Relaxed structures from a DFT study of randomly placed Al atoms on Cu sites in CuAl2 (I4/mcm); 6.2 per 100 lattice sites, or 19% of the Cu sites

They can include metastable forms, forms that only their symmetry keeps from distorting, and reference structures, such as a clean host or a free molecule. Many lattices were held, and may come from another functional. Learned potentials proposed many of the starting structures, and made any amorphous part.

A periodic cell (153 Al and 57 Cu atoms), relaxed in PBEsol with the lattice free:
210
Lattice="-12.1432 -6.074 4.9204 -6.0407 12.1222 -4.8757 -3.0011 -9.0738 -12.1687" pbc="T T T"
Al -9.022 3.058 -15.829
Al -8.094 -0.919 -14.667
Al -10.001 0.929 -14.496
Al -9.031 -3.072 -13.442
Cu -12.15 -0.001 -13.369
Cu -9.019 3.075 -13.379
Al -3.866 -6.933 -12.326
Al -8.148 0.888 -12.305
Al -8.157 -5.168 -12.16
Al -14.29 -5.062 -12.221
Al -17.17 -3.883 -12.215
Al -11.201 -3.936 -12.182
Al -4.995 -3.948 -12.195
Al -13.149 -2.118 -12.219
Al -6.916 -2.1 -12.177
Al -19.041 -1.988 -12.185
Al -16.098 -0.977 -12.162
Al -10.035 -0.961 -12.168
Al -14.283 0.997 -12.197
Al -11.205 2.138 -12.239
Cu -9.088 -9.092 -10.957
Al -12.132 -6.099 -10.972
Cu -9.059 -3.021 -10.998
Al -5.998 0.076 -10.952
Al -9.007 3.038 -10.955
Al -6.023 -6.094 -10.942
Al -18.066 -6.018 -10.909
Cu -15.157 -3.021 -10.936
Al -12.154 0.004 -10.919
Al -10.055 -11.135 -9.724
Al -13.074 -10.077 -9.71
Al -7.088 -9.962 -9.67
Al -11.104 -8.256 -9.705
Al -17.143 -8.222 -9.651
Al -14.289 -7.145 -9.725
Al -8.221 -7.05 -9.676
Al -3.904 -5.131 -9.706
Al -9.94 -5.008 -9.716
Al -7.055 -3.932 -9.678
Al -13.113 -3.847 -9.726
Al -11.08 -2.127 -9.663
Al -5.118 -2.104 -9.719
Al -17.139 -1.995 -9.692
Al -14.275 -0.984 -9.652
Al -8.14 -1.013 -9.702
Al -16.087 0.991 -9.679
Al -11.177 3.963 -9.742
Al -8.041 5.198 -9.668
Al -5.122 -8.177 -9.575
Al -15.95 -5.045 -9.607
Al -20.129 -0.881 -9.644
Al -9.982 0.905 -9.592
Al -13.127 2.152 -9.64
Al -6.903 2.168 -9.562
Al -19.007 -3.892 -9.549
Cu -12.091 -12.099 -8.504
Cu -15.099 -9.153 -8.465
Cu -9.1 -9.081 -8.477
Cu -18.11 -6.056 -8.47
Cu -6.072 -6.032 -8.518
Cu -15.111 -2.999 -8.451
Cu -9.061 -3.01 -8.478
Cu -18.112 0.045 -8.454
Cu -12.132 0.007 -8.513
Cu -6.03 0.013 -8.534
Cu -15.165 3.036 -8.46
Cu -9.098 3.037 -8.535
Cu -6.005 6.088 -8.474
Al -12.126 -6.048 -8.441
Al -8.191 7.09 -7.357
Al -11.13 -10.064 -7.27
Al -7.056 -8.08 -7.261
Al -15.996 -7.092 -7.291
Al -4.011 -6.902 -7.302
Al -8.12 -5.064 -7.268
Al -17.142 -3.867 -7.275
Al -19.02 -1.979 -7.262
Al -13.076 -2.043 -7.259
Al -7.015 -2.03 -7.284
Al -10.053 -0.951 -7.266
Al -14.179 0.978 -7.258
Al -8.121 0.956 -7.28
Al -11.164 2.064 -7.28
Al -5.06 2.079 -7.272
Al -7.065 3.89 -7.308
Al -14.113 -11.137 -7.246
Al -13.086 -8.224 -7.188
Al -9.953 -7.041 -7.205
Al -1.976 -5.147 -7.226
Al -14.266 -5.036 -7.159
Al -5.161 -3.985 -7.247
Al -11.107 -3.88 -7.2
Al -16.08 -0.936 -7.222
Al -4.001 -0.844 -7.242
Al -17.187 2.072 -7.228
Al -13.12 3.924 -7.226
Al -9.963 5.054 -7.249
Cu -12.081 -6.032 -6.059
Cu -2.987 -2.976 -6.101
Cu -12.125 0.002 -6.072
Cu -6.065 0.014 -6.084
Cu -9.116 2.988 -6.071
Al -6.063 6.007 -6.1
Cu -12.139 6.055 -6.121
Cu -9.068 9.099 -6.063
Cu -12.07 -12.112 -6.05
Cu -15.126 -9.1 -5.972
Cu -9.1 -9.106 -6.033
Cu -6.067 -6.037 -6.033
Cu -15.122 -2.983 -6.003
Cu -9.079 -2.992 -6.047
Cu -18.119 0.029 -5.995
Cu -15.151 3.028 -6.029
Al -8.214 -7.055 -4.861
Al -14.113 -6.933 -4.858
Al -3.907 -5.017 -4.914
Al -7.05 -3.869 -4.889
Al -5.065 -2.037 -4.879
Al -8.128 -0.943 -4.86
Al -2.029 -0.93 -4.865
Al -10.082 0.948 -4.861
Al -3.993 0.949 -4.867
Al -7.062 2.038 -4.871
Al -11.177 3.98 -4.877
Al -14.19 5.092 -4.853
Al -10.098 6.942 -4.925
Al -6.995 8.145 -4.864
Al -12.961 -10.081 -4.85
Al -11.146 -8.092 -4.808
Al -10.036 -5.062 -4.826
Al -13.053 -3.968 -4.8
Al -17.157 -2.011 -4.787
Al -11.145 -2.043 -4.848
Al -14.168 -0.952 -4.828
Al -16.084 0.981 -4.797
Al -19.11 2.095 -4.801
Al -13.082 2.054 -4.843
Al -5.052 3.862 -4.811
Al -17.185 4.014 -4.811
Al -8.22 5.018 -4.811
Al -16.012 -5.037 -4.728
Cu -3.011 -2.981 -3.657
Cu -6.068 -0.004 -3.669
Cu -12.138 6.042 -3.677
Cu -6.052 6.012 -3.683
Al -15.094 -9.058 -3.559
Cu -12.089 -6.033 -3.605
Al -6.07 -6.017 -3.627
Cu -15.124 -3.019 -3.577
Cu -9.094 -3.006 -3.619
Cu -12.124 -0.016 -3.646
Cu -15.12 3.038 -3.609
Cu -9.143 2.978 -3.636
Cu -2.999 2.971 -3.645
Al -9.149 9.123 -3.649
Al -0.947 -2.059 -2.465
Al -4.003 -0.956 -2.462
Al -2.049 0.941 -2.459
Al -7.088 3.858 -2.484
Al -3.873 5.024 -2.498
Al -8.212 6.944 -2.452
Al -14.185 7.028 -2.45
Al -10.061 -7.034 -2.377
Al -14.149 -5.088 -2.378
Al -8.237 -5.056 -2.365
Al -11.145 -3.988 -2.394
Al -5.059 -3.88 -2.39
Al -13.076 -2.094 -2.407
Al -7.047 -2.06 -2.44
Al -16.003 -0.995 -2.4
Al -10.073 -0.978 -2.425
Al -8.154 0.938 -2.449
Al -14.171 0.969 -2.426
Al -11.185 2.03 -2.435
Al -5.09 2.041 -2.449
Al -17.161 2.129 -2.425
Al -13.078 3.984 -2.442
Al -10.103 5.04 -2.441
Al -16.083 5.097 -2.404
Al -11.279 8.08 -2.406
Al -12.964 -8.062 -2.313
Cu -6.096 -0.014 -1.262
Cu -12.103 -6.031 -1.16
Cu -15.145 -3.064 -1.156
Cu -9.099 -3.015 -1.184
Cu -12.149 -0.07 -1.226
Cu -15.108 3.018 -1.157
Cu -9.134 2.99 -1.193
Cu -3.037 2.993 -1.191
Cu -12.147 6.044 -1.243
Al -5.218 -2.03 -0.069
Al -2.109 -0.895 -0.146
Al -10.112 0.818 -0.065
Al -4.075 0.875 -0.059
Al -6.986 1.987 -0.071
Al -17.243 3.917 -0.09
Al -10.061 -5.089 0.039
Al -7.046 -4.015 0
Al -11.162 -2.11 0.014
Al -14.171 -1.041 0.035
Al -8.125 -0.986 0.002
Al -16.043 0.886 0.039
Al -12.993 1.95 -0.042
Al -13.087 -4.021 0.061
Cu -9.095 -3.041 1.239
Cu -12.128 -0.093 1.232
Cu -12.11 -6.063 1.264
Al -11.15 -4.003 2.454
Al -13.099 -2.113 2.474
Cu -12.105 -6.07 3.705

A periodic cell (153 Al and 57 Cu atoms), relaxed in PBEsol with the lattice free:
210
Lattice="-3.0467 -3.0329 -12.2735 -2.9816 -15.0988 2.422 -15.1116 3.0597 2.4174" pbc="T T T"
Cu -6.07 -6.021 -11.1
Cu -9.104 -3.025 -11.083
Cu -3.036 -3.041 -11.005
Al -4.052 -5.159 -9.901
Al -13.085 -3.98 -9.851
Al -5.19 -2.021 -9.856
Al -6.929 -16.099 -9.796
Al -8.143 -12.984 -9.832
Al -10.096 -11.183 -9.79
Al -6.931 -9.99 -9.817
Al -11.219 -8.046 -9.802
Al -5.194 -7.997 -9.848
Al -8.097 -6.917 -9.816
Al -10.053 -5.079 -9.837
Al -7.039 -3.981 -9.841
Al -11.114 -2.122 -9.759
Al -14.262 -0.972 -9.79
Cu -9.084 -15.081 -8.653
Cu -15.077 -9.073 -8.651
Cu -9.087 -9.045 -8.651
Al -18.12 -5.983 -8.702
Al -6 -12.128 -8.569
Cu -12.103 -12.036 -8.608
Cu -12.104 -6.011 -8.628
Cu -6.088 -5.994 -8.609
Cu -15.117 -3.033 -8.638
Cu -9.064 -3.039 -8.612
Al -3.038 -3.045 -8.588
Al -19.007 -8.229 -7.564
Al -20.119 -11.169 -7.468
Al -13.072 -2.134 -7.46
Al -11.125 -16.069 -7.414
Al -19.08 -14.098 -7.412
Al -10.025 -13.032 -7.39
Al -14.104 -11.085 -7.399
Al -17.075 -10.044 -7.404
Al -11.126 -9.989 -7.392
Al -13.04 -8.072 -7.411
Al -7.087 -8.027 -7.397
Al -15.931 -7.058 -7.415
Al -10.04 -6.989 -7.416
Al -4.079 -6.89 -7.387
Al -14.131 -5.059 -7.401
Al -8.13 -5.061 -7.377
Al -11.111 -3.991 -7.387
Al -17.113 -3.829 -7.37
Al -7.056 -2.031 -7.383
Al -16.004 -0.991 -7.431
Al -9.953 -0.995 -7.438
Al -7.065 -14.233 -7.337
Al -12.956 -14.08 -7.337
Al -16.071 -12.924 -7.343
Al -8.18 -11.07 -7.349
Al -5.213 -3.997 -7.315
Al -5.243 -9.953 -7.209
Cu -15.089 -15.075 -6.19
Cu -9.102 -15.091 -6.175
Cu -6.053 -12.121 -6.155
Cu -18.107 -12.03 -6.178
Cu -12.044 -12.032 -6.166
Cu -15.043 -9.069 -6.18
Cu -9.077 -9.031 -6.176
Al -18.155 -6.049 -6.175
Cu -12.077 -6.029 -6.184
Cu -15.069 -3 -6.164
Cu -9.077 -3.022 -6.156
Cu -3.045 -3.05 -6.171
Al -12.091 0.028 -6.189
Cu -6.107 -6.052 -6.138
Al -17.231 -14.068 -5.001
Al -20.136 -12.923 -4.998
Al -14.089 -12.913 -5.004
Al -10.02 -11.091 -4.953
Al -11.104 -8.075 -4.966
Al -14.11 -7.013 -4.953
Al -4.049 -5.202 -4.987
Al -10.029 -5.079 -4.952
Al -13.04 -3.995 -4.954
Al -5.189 -2.022 -5.016
Al -7.056 -15.976 -4.919
Al -11.118 -14.09 -4.94
Al -5.067 -14.136 -4.915
Al -8.122 -13.034 -4.947
Al -16.055 -11.084 -4.924
Al -7.048 -10.058 -4.922
Al -18.984 -10.017 -4.871
Al -13.016 -9.998 -4.943
Al -17.046 -8.187 -4.939
Al -8.123 -7.007 -4.923
Al -15.923 -5.018 -4.941
Al -7.038 -4.017 -4.924
Al -17.113 -2.134 -4.869
Al -11.107 -2.13 -4.906
Al -14.214 -0.989 -4.907
Al -8.156 -0.951 -4.944
Al -15.997 1.02 -4.882
Al -4.021 -11.223 -4.849
Al -5.184 -8.099 -4.848
Cu -12.098 0.033 -3.788
Cu -9.1 -15.064 -3.731
Cu -18.111 -12.052 -3.704
Cu -6.084 -12.08 -3.692
Cu -12.06 -12.034 -3.718
Cu -15.049 -9.055 -3.714
Cu -9.065 -9.056 -3.734
Cu -2.993 -9.073 -3.701
Cu -12.079 -6.057 -3.742
Cu -6.048 -6.073 -3.68
Al -3.028 -3.081 -3.747
Cu -15.058 -3.026 -3.686
Cu -9.081 -3.031 -3.692
Al -18.091 -5.999 -3.65
Al -6.934 -2.163 -2.674
Al -5.139 -15.994 -2.621
Al -11.206 -4.02 -2.552
Al -10.076 -0.845 -2.578
Al -7.047 -14.109 -2.501
Al -12.952 -14.043 -2.472
Al -10.036 -13.018 -2.504
Al -4.031 -12.963 -2.5
Al -16.069 -12.915 -2.469
Al -14.096 -11.071 -2.491
Al -8.112 -11.107 -2.499
Al -17.126 -9.981 -2.486
Al -11.111 -9.996 -2.505
Al -5.072 -10.032 -2.473
Al -13.021 -8.077 -2.505
Al -7.008 -8.119 -2.486
Al -10.034 -7.005 -2.522
Al -3.974 -7.028 -2.473
Al -8.064 -5.158 -2.494
Al -14.101 -5.051 -2.478
Al -13.023 -2.026 -2.503
Al -15.975 -0.989 -2.524
Al -3.972 -0.931 -2.524
Al -14.114 0.923 -2.547
Al -15.935 -7.008 -2.435
Al -1.981 -5.185 -2.415
Al -5.133 -4.084 -2.424
Al -17.095 -3.859 -2.389
Cu -9.08 -15.094 -1.272
Cu -12.073 -12.002 -1.261
Cu -9.08 -9.054 -1.299
Cu -2.985 -9.09 -1.274
Cu -15.06 -9.02 -1.269
Cu -12.07 -6.031 -1.284
Al -9.087 -2.967 -1.277
Cu -3.036 -3.015 -1.324
Cu -12.112 0.034 -1.308
Al -6.118 -0.041 -1.256
Cu -6.048 -12.073 -1.23
Cu -18.105 -12.012 -1.239
Cu -6.031 -6.089 -1.203
Cu -15.039 -3.007 -1.234
Al -8.193 -12.973 -0.175
Al -11.187 -14.029 -0.079
Al -14.127 -13.002 -0.082
Al -3.895 -11.093 -0.07
Al -15.954 -11.03 -0.101
Al -7.044 -9.925 -0.101
Al -5.003 -8.201 -0.067
Al -17.141 -8.078 -0.062
Al -11.1 -8.068 -0.06
Al -2.115 -7.064 -0.085
Al -14.105 -6.972 -0.058
Al -8.18 -7.027 -0.102
Al -3.889 -5.044 -0.07
Al -0.989 -3.881 -0.093
Al -10.124 0.968 -0.106
Al -5.085 -14.171 -0.012
Al -10.055 -11.052 -0.039
Al -13.02 -9.974 -0.035
Al -16.035 -5.061 -0.034
Al -10.059 -5.123 -0.013
Al -13.006 -3.978 -0.039
Al -6.962 -3.919 -0.029
Al -5.021 -2.109 0.006
Al -11.203 -1.971 -0.017
Al -2.032 -0.965 -0.016
Al -14.114 -0.949 -0.05
Al -16.012 0.941 0.053
Al -8.222 -0.851 0.165
Al -6.06 -12.059 1.194
Al -18.074 -12.039 1.164
Cu -12.084 -12.02 1.226
Cu -2.993 -9.081 1.238
Cu -15.073 -8.995 1.169
Cu -9.046 -9.03 1.172
Al -6.042 -6.065 1.207
Cu -12.062 -6.037 1.171
Cu -15.049 -3 1.204
Cu -9.072 -3.008 1.167
Cu -12.093 0.044 1.183
Al -14.08 -5.15 2.35
Al -12.916 -2.009 2.345
Al -15.96 -13.052 2.433
Al -9.948 -12.967 2.396
Al -14.2 -11.033 2.358
Al -11.068 -9.898 2.376
Al -13.018 -8.064 2.395
Al -16.063 -6.985 2.371
Al -10.004 -6.989 2.4
Al -11.094 -3.982 2.404
Al -14.128 1.011 2.427
Al -6.934 -14.207 2.522
Al -8.154 -11.018 2.481
Al -17.083 -9.904 2.452
Cu -18.074 -12.025 3.608
Cu -15.031 -9.013 3.63
Al -12.077 -12.036 3.656

A periodic cell (153 Al and 57 Cu atoms), relaxed in PBEsol with the lattice free:
210
Lattice="12.148 -6.0754 -0.002 -3.0366 -9.1082 12.1784 -3.0333 -9.1097 -12.1787" pbc="T T T"
Cu 9.084 -15.167 -10.961
Al 2.148 -11.157 -9.809
Al -1.031 -9.956 -9.802
Al 7.029 -14.197 -9.742
Al 4.049 -13.041 -9.695
Cu 3.038 -15.196 -8.556
Cu 9.083 -15.159 -8.52
Cu 6.071 -12.16 -8.52
Al -0.008 -12.071 -8.535
Cu 3.05 -9.132 -8.532
Al 7.026 -16.149 -7.325
Al -0.892 -14.272 -7.317
Al 5.08 -14.233 -7.316
Al 2.143 -13.158 -7.285
Al 8.126 -13.114 -7.325
Al 3.996 -11.189 -7.29
Al -2.162 -11.127 -7.28
Al 6.954 -10.116 -7.275
Al 1.015 -9.974 -7.262
Al -1.009 -8.222 -7.277
Cu 0.081 -6.086 -6.156
Cu 6.065 -18.208 -6.061
Cu 2.99 -15.221 -6.103
Cu 9.101 -15.153 -6.058
Cu 0.017 -12.151 -6.14
Cu 6.044 -12.165 -6.068
Cu 3.03 -9.135 -6.066
Al 8.232 -17.312 -5.006
Al 6.932 -14.326 -5.018
Al 8.231 -11.275 -5.018
Al -0.837 -4.033 -4.963
Al 6.999 -20.332 -4.85
Al 2.036 -17.249 -4.871
Al 4.984 -16.117 -4.908
Al 0.959 -14.213 -4.885
Al 3.915 -13.179 -4.903
Al 2.076 -11.191 -4.882
Al -0.879 -10.107 -4.925
Al 5.061 -10.017 -4.887
Al 0.986 -8.142 -4.876
Al 6.916 -8.097 -4.905
Al -1.936 -6.979 -4.918
Al 3.981 -7.044 -4.868
Al -0.871 -16.202 -4.838
Al -1.993 -13.074 -4.847
Cu -3.012 -15.2 -3.673
Al 6.105 -12.154 -3.657
Cu 0.014 -12.137 -3.675
Al 9.116 -9.098 -3.713
Cu 0.093 -6.075 -3.679
Al 6.138 -18.172 -3.628
Cu 2.985 -15.196 -3.612
Al 9.107 -15.142 -3.647
Cu 3.023 -9.118 -3.641
Al 2.049 -19.211 -2.461
Al 0.859 -16.202 -2.484
Al 2.033 -13.031 -2.5
Al 10.254 -11.253 -2.471
Al 5.077 -20.367 -2.416
Al -2.073 -17.266 -2.444
Al 3.945 -17.309 -2.403
Al -5.083 -16.143 -2.419
Al -0.963 -14.212 -2.442
Al 5.087 -14.238 -2.423
Al -3.897 -13.181 -2.377
Al -2.026 -11.247 -2.413
Al 3.937 -11.151 -2.376
Al 0.968 -10.084 -2.447
Al -0.848 -8.091 -2.397
Al 5.041 -8.087 -2.421
Al 11.324 -8.083 -2.435
Al 2.095 -7.05 -2.436
Al 8.028 -6.931 -2.404
Al 3.967 -5.08 -2.408
Al 0.987 -4.014 -2.434
Al 6.995 -16.062 -2.265
Al 8.256 -12.98 -2.254
Al 6.919 -10.001 -2.324
Cu 3.02 -21.246 -1.245
Cu -0.015 -18.246 -1.235
Cu 6.104 -18.244 -1.226
Cu -3.015 -15.223 -1.213
Al 2.965 -15.166 -1.182
Cu 6.067 -12.152 -1.217
Cu 0.012 -12.141 -1.229
Cu -2.995 -9.107 -1.24
Cu 3.022 -9.119 -1.211
Al 9.184 -9.127 -1.172
Cu 0.073 -6.076 -1.2
Cu 6.017 -6.045 -1.173
Cu 2.997 -3.01 -1.209
Al 8.192 -5.052 -0.063
Al 5.092 -22.211 -0.016
Al 0.968 -20.303 -0.027
Al 7.048 -20.322 -0.008
Al -2.089 -19.177 -0.01
Al 4.032 -19.22 -0.036
Al 2.036 -17.375 0.011
Al 8.193 -17.27 -0.012
Al -4.015 -17.247 0.001
Al -0.964 -16.171 -0.025
Al 5.197 -16.169 0.043
Al 7.065 -14.2 0.025
Al -2.047 -13.132 -0.015
Al 2.065 -11.18 -0.005
Al -0.934 -10.063 -0.033
Al 5.083 -10.108 0.021
Al 6.979 -8.21 0.025
Al 0.983 -8.147 0.015
Al 3.895 -7.065 -0.029
Al -2.016 -7.03 0.008
Al 2.068 -5.077 0.03
Al 5.04 -3.897 -0.032
Al 0.95 -2.043 0.016
Al 0.852 -14.167 0.063
Al 4.042 -13.033 0.077
Al 8.117 -11.264 0.104
Al 10.096 -6.942 0.055
Al -0.837 -4.06 0.075
Cu 3.021 -21.259 1.194
Cu -0.001 -18.247 1.183
Cu 6.095 -18.244 1.226
Cu -3.02 -15.206 1.223
Cu 3.026 -15.173 1.214
Cu -0.005 -12.091 1.204
Cu -2.978 -9.095 1.182
Cu 3.04 -9.129 1.214
Cu 9.133 -9.121 1.211
Cu 0.019 -6.114 1.244
Al 6.072 -6.05 1.224
Cu 3.006 -3.008 1.244
Cu 6.083 -12.141 1.257
Al 3.909 -17.357 2.246
Al -3.921 -13.052 2.297
Al 5.043 -20.352 2.389
Al 2.032 -19.241 2.432
Al -2.019 -17.351 2.367
Al -5.191 -16.159 2.391
Al 0.863 -16.199 2.355
Al 7.136 -16.085 2.351
Al 5.198 -14.206 2.42
Al -0.877 -14.143 2.396
Al 8.174 -13.112 2.422
Al 2.041 -13.016 2.395
Al 10.091 -11.19 2.448
Al -2.032 -11.147 2.414
Al 0.98 -10.071 2.42
Al -0.938 -8.151 2.434
Al 11.177 -8.126 2.441
Al 2.058 -7.079 2.444
Al 3.919 -5.149 2.44
Al 0.879 -4.041 2.424
Al 4.022 -11.187 2.459
Al 7.056 -10.084 2.461
Al 5.081 -8.234 2.459
Al 8.231 -7.075 2.474
Al 6.059 -18.183 3.638
Al -2.994 -15.203 3.623
Al 3.017 -15.229 3.628
Cu -2.985 -9.12 3.612
Cu 3.041 -9.133 3.64
Cu 9.111 -9.107 3.65
Cu 6.093 -12.157 3.698
Cu 0.004 -12.108 3.656
Cu 0.005 -6.091 3.694
Al 7.144 -14.284 4.789
Al 8.222 -11.128 4.845
Al 5.091 -10.01 4.847
Al 1.013 -8.241 4.823
Al -2.144 -7.071 4.809
Al -1.008 -3.941 4.829
Al 7.016 -20.34 4.929
Al 2.017 -17.339 4.911
Al 8.233 -17.205 4.898
Al -0.837 -16.194 4.903
Al 0.893 -14.138 4.915
Al 3.926 -13.058 4.856
Al -2.015 -13.024 4.891
Al 2.041 -11.157 4.875
Al -0.955 -10.067 4.871
Al 7.043 -8.146 4.857
Al 4.016 -7.081 4.854
Al 5.171 -16.043 5.033
Cu 6.081 -18.202 6.064
Cu 2.989 -15.16 6.055
Al 6.089 -12.192 6.098
Cu 0.009 -12.105 6.115
Cu -2.988 -9.095 6.081
Cu 3.042 -9.131 6.083
Al 0.005 -6.111 6.095
Al 7.094 -16.035 7.245
Al -0.931 -14.193 7.305
Al 2.04 -13.117 7.326
Al -2.054 -11.152 7.322
Al 3.913 -11.176 7.344
Al 0.974 -10.079 7.31
Al 6.99 -10.019 7.314
Al 5.011 -14.302 7.389
Al 8.231 -13.16 7.36
Al -0.987 -8.237 7.382
Cu 2.953 -15.166 8.538
Cu 9.11 -15.174 8.542
Cu 6.058 -12.167 8.495
Cu -0.014 -12.129 8.542
Cu 3.02 -9.15 8.524
Al 7.019 -14.236 9.737
Al 3.964 -13.103 9.739
Al 2.036 -11.185 9.753
Al -0.976 -10.066 9.771
Cu 9.106 -15.148 10.972
